Relaxed structures: amorphous Ge34Se41.6Te24.4

A learned potential made each cell by melting and quenching, and set its density. DFT then relaxed only the atoms.

A cell of the glass (Ge27Se33Te19), relaxed in r2SCAN-D3:
79
Lattice="13.6516 0 0 0 13.6516 0 0 0 13.6516" pbc="T T T"
Se 11.168 5.002 0.201
Se 7.826 9.144 0.58
Se 11.192 10.994 0.705
Ge 13.203 9.752 0.827
Se 5.04 11.896 0.792
Te 11.788 1.379 0.868
Ge 11.007 7.212 1.169
Te 1.435 11.487 1.213
Se 5.409 4.856 1.341
Ge 6.211 2.594 1.415
Ge 0.409 4.15 1.414
Ge 3.706 10.051 1.487
Se 8.542 2.568 1.632
Se 2.533 2.496 2.081
Se 1.865 6.141 2.328
Se 8.362 12.56 2.36
Se 12.827 8.047 2.473
Se 9.282 6.448 2.651
Ge 3.561 4.615 2.778
Ge 5.799 12.279 3.082
Se 5.563 1.292 3.348
Ge 8.073 1.141 3.525
Te 6.298 7.919 3.909
Te 12.376 3.811 4.055
Te 4.129 9.536 4.11
Te 1.759 1.427 4.3
Se 10.013 9.463 4.266
Ge 9.371 11.716 4.369
Ge 10.284 5.354 4.54
Te 11.597 13.063 4.579
Ge 9.965 2.088 4.933
Se 4.339 4.571 5.011
Se 8.445 4.107 5.25
Te 1.533 7.482 5.322
Ge 7.962 9.215 5.445
Ge 13.528 5.484 5.787
Ge 2.732 3.167 6.029
Se 7.603 11.537 5.964
Te 11.282 6.466 6.681
Ge 11.985 12.502 7.105
Se 4.005 1.633 7.313
Se 11.926 10.109 7.274
Se 0.999 4.063 7.383
Te 9.706 1.939 7.54
Te 8.214 7.981 7.728
Te 0.603 13.579 7.71
Te 5.462 7.681 7.813
Te 1.693 7.988 8.033
Se 10.114 13.193 8.339
Se 7.084 4.24 8.528
Ge 13.569 9.747 8.921
Ge 5.232 2.822 8.982
Te 4.11 10.118 9.441
Ge 5.874 5.91 9.706
Se 6.128 0.765 9.754
Ge 0.74 11.948 9.785
Se 12.139 6.221 10.016
Te 3.764 4.503 10.292
Te 6.437 10.707 10.74
Se 12.127 2.689 10.75
Ge 12.378 8.523 10.758
Se 2.809 12.013 10.846
Ge 1.126 2.542 11.021
Se 10.121 9.21 11.116
Se 12.552 12.463 11.202
Se 7.253 6.627 11.499
Ge 7.283 1.373 11.728
Se 8.711 3.278 11.83
Ge 12.506 4.852 11.884
Te 9.085 13.188 12.02
Ge 10.455 1.714 12.357
Ge 6.373 8.693 12.384
Se 1.127 4.698 12.51
Se 1.796 0.94 12.671
Se 0.074 8.236 12.686
Se 5.392 1.51 13.125
Ge 13.534 13.264 13.314
Ge 10.049 9.09 13.46
Te 4.161 8.004 13.557

A cell of the glass (Ge27Se33Te20), relaxed in r2SCAN-D3:
80
Lattice="13.7196 0 0 0 13.7196 0 0 0 13.7196" pbc="T T T"
Se 12.21 6.515 0.032
Se 7.03 12.586 0.228
Se 2.201 4.981 0.267
Ge 9.05 2.021 0.479
Ge 11.558 4.318 0.507
Ge 5.232 9.378 0.568
Ge 8.904 11.267 0.7
Te 8.503 8.774 0.89
Se 2.507 9.041 0.866
Te 3.897 12.971 1.064
Se 9.416 4.249 1.498
Te 0.976 13.095 1.477
Te 12.421 9.812 1.649
Te 13.444 3.115 1.778
Ge 10.897 7.606 1.845
Ge 7.89 0.289 2.086
Te 11.918 0.802 2.128
Se 9.748 12.424 2.578
Te 4.193 1.356 2.829
Se 6.513 4.399 2.943
Se 0.976 8.496 3.99
Ge 1.102 13.093 4.092
Te 5.112 8.072 4.199
Ge 5.126 5.501 4.516
Se 6.629 12.241 4.485
Se 2.785 5.13 4.575
Ge 4.484 13.252 4.6
Te 12.632 11.838 4.837
Ge 7.815 4.01 4.917
Te 9.949 5.431 4.927
Se 2.862 11.609 4.86
Se 8.81 1.833 5.216
Ge 2.756 7.473 5.151
Se 11.365 8.369 5.388
Te 1.091 1.582 5.572
Ge 13.447 9.531 5.714
Ge 7.26 0.263 6.037
Se 6.116 4.576 6.483
Se 8.033 9.525 6.569
Se 4.956 0.863 6.669
Se 13.084 5.328 6.989
Ge 10.194 9.018 7.333
Ge 10.737 4.669 7.388
Ge 0.001 13.643 7.353
Te 2.607 7.703 7.743
Se 0.684 9.422 7.896
Te 11.338 11.232 8.248
Se 7.938 13.209 8.171
Te 2.655 3.302 8.348
Se 4.801 10.806 8.26
Ge 5.587 13.044 8.545
Ge 6.852 9.605 8.615
Ge 0.01 3.9 8.746
Se 2.071 12.905 8.662
Se 10.244 7.025 8.774
Te 12.413 1.682 8.856
Se 6.071 7.42 9.134
Se 7.798 4.014 9.379
Ge 8.095 6.346 9.755
Ge 2.736 1.026 9.89
Se 5.043 0.645 10.427
Se 3.649 4.577 10.352
Ge 10.229 10.627 10.539
Se 7.849 10.449 10.61
Se 13.589 5.081 10.818
Te 1.698 7.906 11.137
Se 11.394 8.77 11.473
Ge 8.475 3.918 11.666
Ge 1.816 4.103 11.824
Te 0.623 11.738 11.817
Te 1.519 1.57 12.142
Te 10.843 2.739 12.143
Se 8.646 6.247 12.06
Ge 2.49 10.03 12.344
Se 4.628 10.888 12.25
Te 10.638 12.395 12.472
Se 7.003 2.597 12.876
Ge 12.393 10.397 12.902
Ge 3.038 7.072 13.228
Se 5.346 7.089 13.231

A cell of the glass (Ge27Se33Te19), relaxed in r2SCAN-D3:
79
Lattice="13.6516 0 0 0 13.6516 0 0 0 13.6516" pbc="T T T"
Ge 3.326 7.355 0.329
Te 8.278 11.679 0.713
Se 0.03 1.17 0.799
Se 5.778 7.112 0.838
Te 12.215 5.245 0.967
Se 4.308 3.301 1.224
Ge 6.135 4.764 1.188
Se 9.884 2.091 1.573
Ge 12.176 2.73 1.62
Te 9.987 9.554 1.812
Te 11.776 11.667 2.046
Ge 2.112 10.986 2.1
Se 2.827 8.752 2.333
Se 3.78 12.584 2.618
Te 8.334 6.875 3.366
Te 7.073 4.42 3.554
Ge 5.697 7.815 3.649
Se 6.595 10.124 3.775
Te 0.208 11.108 3.927
Se 1.296 2.516 4.233
Te 12.545 3.386 4.263
Ge 4.713 11.347 4.421
Se 2.333 6.34 4.711
Te 9.919 0.478 4.886
Ge 1.978 4.228 5.722
Te 2.857 10.091 5.741
Te 9.744 5.722 5.816
Te 11.603 7.772 5.901
Te 5.599 13.301 5.958
Te 8.189 12.385 6.183
Se 5.874 7.464 6.533
Ge 3.773 6.421 6.621
Se 4.075 4.041 6.858
Ge 12.423 2.799 7.037
Ge 7.099 5.326 6.954
Se 13.02 0.535 7.195
Te 8.823 1.408 7.348
Se 0.218 4.638 7.321
Se 8.176 9.215 7.673
Ge 10.527 9.099 7.847
Se 11.48 11.238 7.908
Ge 3.55 11.746 7.918
Te 10.362 3.871 8.195
Se 2.864 1.498 8.381
Se 2.47 7.235 8.441
Se 5.139 10.116 8.914
Ge 0.843 0.568 9.096
Se 7.527 5.611 9.368
Ge 2.138 4.905 9.583
Ge 8.269 7.854 9.638
Te 6.343 1.901 9.661
Te 1.383 11.736 9.785
Se 10.647 7.907 9.933
Ge 4.216 0.189 9.966
Ge 12.597 10.458 9.992
Ge 4.655 7.76 10.139
Se 8.219 11.996 10.323
Se 13.404 1.958 10.624
Ge 5.958 10.985 11.13
Ge 0.963 8.45 11.177
Ge 7.752 0.479 11.32
Se 9.864 1.541 11.349
Se 0.585 5.985 11.296
Te 4.173 4.931 11.474
Se 7.105 8.676 11.544
Se 11.778 12.058 11.826
Se 3.37 8.911 12.039
Ge 9.398 10.59 12.185
Se 3.166 0.851 12.259
Se 11.344 4.457 12.373
Ge 1.258 2.41 12.52
Ge 5.137 2.443 12.618
Se 7.614 4.538 12.919
Ge 9.507 3.093 13.107
Ge 2.075 5 13.223
Se 13.194 8.568 13.253
Se 6.731 0.239 13.391
Ge 13.045 10.889 13.485
Se 1.56 11.822 13.614

A cell of the glass (Ge27Se33Te19), relaxed in r2SCAN-D3:
79
Lattice="13.6516 0 0 0 13.6516 0 0 0 13.6516" pbc="T T T"
Te 12.953 7.867 0.059
Ge 5.27 11.006 0.653
Te 7.132 12.745 1.205
Ge 2.46 5.58 1.322
Se 10.956 4.602 1.439
Se 5.117 5.269 1.484
Ge 3.509 0.601 1.895
Ge 5.748 3.035 1.893
Se 8.002 2.385 1.989
Te 0.808 1.792 2.116
Ge 2.519 9.191 2.225
Ge 12.233 8.681 2.363
Se 10.264 9.811 2.648
Se 4.087 10.86 2.748
Se 0.406 10.329 2.806
Se 8.313 6.14 3.088
Te 1.228 4.212 3.271
Ge 5.976 7.067 3.254
Se 4.524 2.05 3.636
Se 2.505 7.539 3.95
Te 10.13 13.456 3.923
Ge 7.556 0.951 3.991
Te 12.292 7.098 4.498
Se 7.144 10.654 4.543
Se 0.235 13.128 4.781
Ge 9.886 8.598 4.893
Ge 0.657 8.856 4.876
Ge 7.858 5.29 5.205
Se 5.714 6.104 5.554
Ge 9.027 11.787 5.588
Te 12.072 2.794 5.704
Se 7.782 2.915 5.776
Se 3.875 12.99 5.851
Ge 11.892 0.12 6.225
Ge 5.809 11.597 6.349
Se 10.652 10.387 6.508
Ge 1.604 12.36 6.518
Se 2.728 2.6 6.784
Se 9.615 5.783 6.758
Ge 9.902 3.414 6.889
Te 1.422 9.829 7.199
Te 7.647 13.192 7.317
Te 5.55 9.433 7.674
Ge 4.786 1.676 7.944
Te 2.697 5.998 7.95
Te 0.099 5.229 8.093
Se 0.557 13.294 8.434
Ge 1.715 1.736 8.694
Te 5.874 4.111 8.951
Te 9.904 2.348 9.237
Te 3.644 10.254 9.469
Te 7.686 6.774 9.737
Se 0.228 3.316 9.754
Se 3.551 1.061 9.985
Se 11.194 12.748 10.045
Te 3.389 7.529 10.121
Ge 7.57 2.757 10.403
Se 11.097 8.809 10.508
Se 6.99 0.43 10.825
Ge 8.869 8.378 11.286
Ge 5.932 5.539 11.397
Ge 10.558 10.928 11.392
Se 11.266 5.089 11.507
Se 8.201 10.668 11.504
Se 0.561 0.703 12.025
Ge 11.954 13.595 12.14
Se 7.566 3.917 12.419
Se 4.094 12.241 12.639
Ge 5.831 0.217 12.891
Se 1.966 4.41 12.85
Se 10.402 1.49 13.035
Ge 11.735 3.435 13.171
Te 2.715 8.545 13.344
Ge 0.437 2.717 13.353
Te 5.51 8.567 13.395
Se 11.675 11.603 13.396
Ge 10.84 6.317 13.471
Se 4.532 2.108 13.607
Se 8.892 7.657 13.59

A cell of the glass (Ge27Se33Te20), relaxed in r2SCAN-D3:
80
Lattice="13.7196 0 0 0 13.7196 0 0 0 13.7196" pbc="T T T"
Te 6.65 4.106 0.05
Te 2.619 5.713 0.177
Te 8.34 0.616 0.357
Ge 10.583 4.369 0.387
Te 11.547 12.453 0.447
Te 1.351 9.702 0.748
Ge 12.768 7.242 0.86
Te 5.004 11.807 1.062
Ge 0.49 3.871 1.318
Ge 4.409 4.255 1.337
Te 6.693 8.014 1.342
Te 3.615 1.777 1.595
Se 10.381 6.692 1.771
Se 10.992 10.83 2.312
Te 1.411 11.832 2.442
Se 11.655 3.218 2.477
Te 7.247 11.778 2.689
Ge 7.909 6.167 2.901
Se 13.655 6.538 3.113
Ge 11.607 5.406 3.391
Ge 4.27 5.167 3.664
Ge 12.803 11.552 3.657
Se 3.622 7.476 3.783
Te 5.9 1.869 4.499
Se 12.183 13.659 4.544
Se 2.345 0.084 4.706
Se 2.399 4.055 4.658
Se 7.524 7.708 4.837
Te 5.576 11.875 4.912
Te 6.386 4.561 5.056
Se 12.689 9.691 5.271
Ge 3.48 2.079 5.399
Se 10.536 5.122 5.466
Se 9.387 11.209 5.467
Ge 0.338 0.389 5.912
Ge 2.684 7.579 5.963
Ge 9.453 7.189 6.192
Se 2.651 9.979 6.169
Se 13.638 2.659 6.43
Se 0.573 6.673 6.592
Ge 7.422 11.429 6.676
Ge 10.582 9.566 6.908
Ge 0.495 10.444 7.003
Se 4.05 6.478 7.548
Se 3.487 1.855 7.759
Se 0.336 12.66 7.824
Te 10.833 1.345 8.05
Te 7.93 6.178 8.142
Ge 1.558 3.166 8.181
Se 6.873 9.679 8.175
Ge 1.965 5.63 8.296
Se 7.311 13.347 8.377
Se 13.496 9.123 8.82
Se 10.201 11.275 9.19
Te 3.76 11.666 9.274
Ge 9.454 13.548 9.64
Se 11.568 5.07 9.694
Ge 6.248 11.455 9.667
Ge 11.961 2.737 9.921
Se 4.052 3.845 10.113
Ge 9.232 5.198 10.137
Se 0.571 2.427 10.213
Ge 12.276 10.63 10.189
Se 8.003 3.143 10.369
Se 1.436 6.535 10.422
Te 5.219 7.569 11.216
Se 13.616 12.287 11.219
Ge 3.437 5.662 11.388
Te 2.986 13.442 11.354
Te 5.15 1.366 11.528
Ge 9.083 1.377 11.655
Se 7.358 11.302 11.716
Se 11.948 9.088 11.984
Se 11.349 1.938 12.107
Se 9.155 6.611 12.081
Ge 6.291 13.156 12.917
Ge 6.873 6.568 12.954
Ge 13.178 10.809 13.076
Se 12.878 5.05 13.234
Te 1.437 1.67 13.647

A cell of the glass (Ge27Se33Te19), relaxed in r2SCAN-D3:
79
Lattice="13.6516 0 0 0 13.6516 0 0 0 13.6516" pbc="T T T"
Se 8.439 10.766 0.01
Se 6.021 13.445 0.48
Se 0.355 4.906 0.553
Se 2.222 11.96 1.085
Ge 1.514 3.002 1.224
Ge 10.425 11.039 1.291
Se 10.295 4.34 1.384
Se 3.789 6.504 1.545
Ge 3.917 0.451 1.639
Ge 0.054 12.81 1.612
Se 13.299 1.513 1.887
Ge 7.22 13.121 2.473
Te 9.837 13.331 2.455
Ge 4.742 8.54 2.553
Te 10.915 8.94 2.696
Ge 0.453 9.325 2.698
Se 2.921 3.553 3.095
Se 7.074 4.955 3.294
Te 6.99 7.529 3.612
Te 7.171 10.824 3.711
Se 6.426 1.238 3.871
Se 12.949 4.573 3.968
Te 13.398 11.783 4.004
Se 0.674 7.651 4.451
Te 2.743 9.118 4.507
Ge 10.857 10.826 4.715
Ge 1.388 3.805 4.873
Se 9.613 2.623 5.132
Se 5.21 11.499 5.229
Se 1.184 1.46 5.282
Ge 8.299 4.644 5.306
Ge 11.374 4.104 5.657
Se 10.115 6.112 5.911
Ge 6.228 13.582 5.864
Se 12.181 9.502 6.41
Te 2.342 11.707 6.533
Se 8.456 13.124 6.469
Se 2.278 4.957 6.689
Te 6.235 4.92 6.855
Te 8.189 9.296 6.919
Se 12.148 13.532 7.055
Ge 0.118 1.593 7.335
Se 5.011 1.23 7.449
Ge 0.163 5.886 7.715
Se 12.434 3.59 7.796
Se 4.688 8.4 7.846
Ge 10.552 9.586 8.074
Ge 7.532 11.702 8.248
Ge 3.217 13.478 8.242
Ge 3.3 10.231 8.509
Ge 6.847 8.125 8.907
Se 9.179 1.695 8.976
Te 1.038 9.033 8.984
Ge 11.053 0.172 9.11
Se 1.635 1.46 9.172
Te 7.122 5.57 9.35
Te 10.782 7.372 9.438
Te 9.912 11.559 9.795
Se 3.982 11.973 10.026
Se 0.571 5.262 10.117
Ge 1.651 7.226 10.737
Se 7.167 9.613 10.733
Te 12.701 0.804 11.001
Ge 9.431 2.413 11.204
Se 3.889 6.646 11.219
Se 10.636 4.541 11.417
Te 11.159 8.354 11.93
Se 7.449 3.048 12.316
Ge 8.633 8.725 12.426
Ge 2.048 10.838 12.414
Te 10.484 0.56 12.629
Se 1.094 8.253 12.913
Te 3.189 2.028 13.23
Ge 8.976 4.72 13.173
Te 7.272 6.666 13.152
Ge 3.456 7.752 13.276
Te 4.535 10.09 13.297
Ge 12.097 3.371 13.514
Se 12.397 11.573 13.642
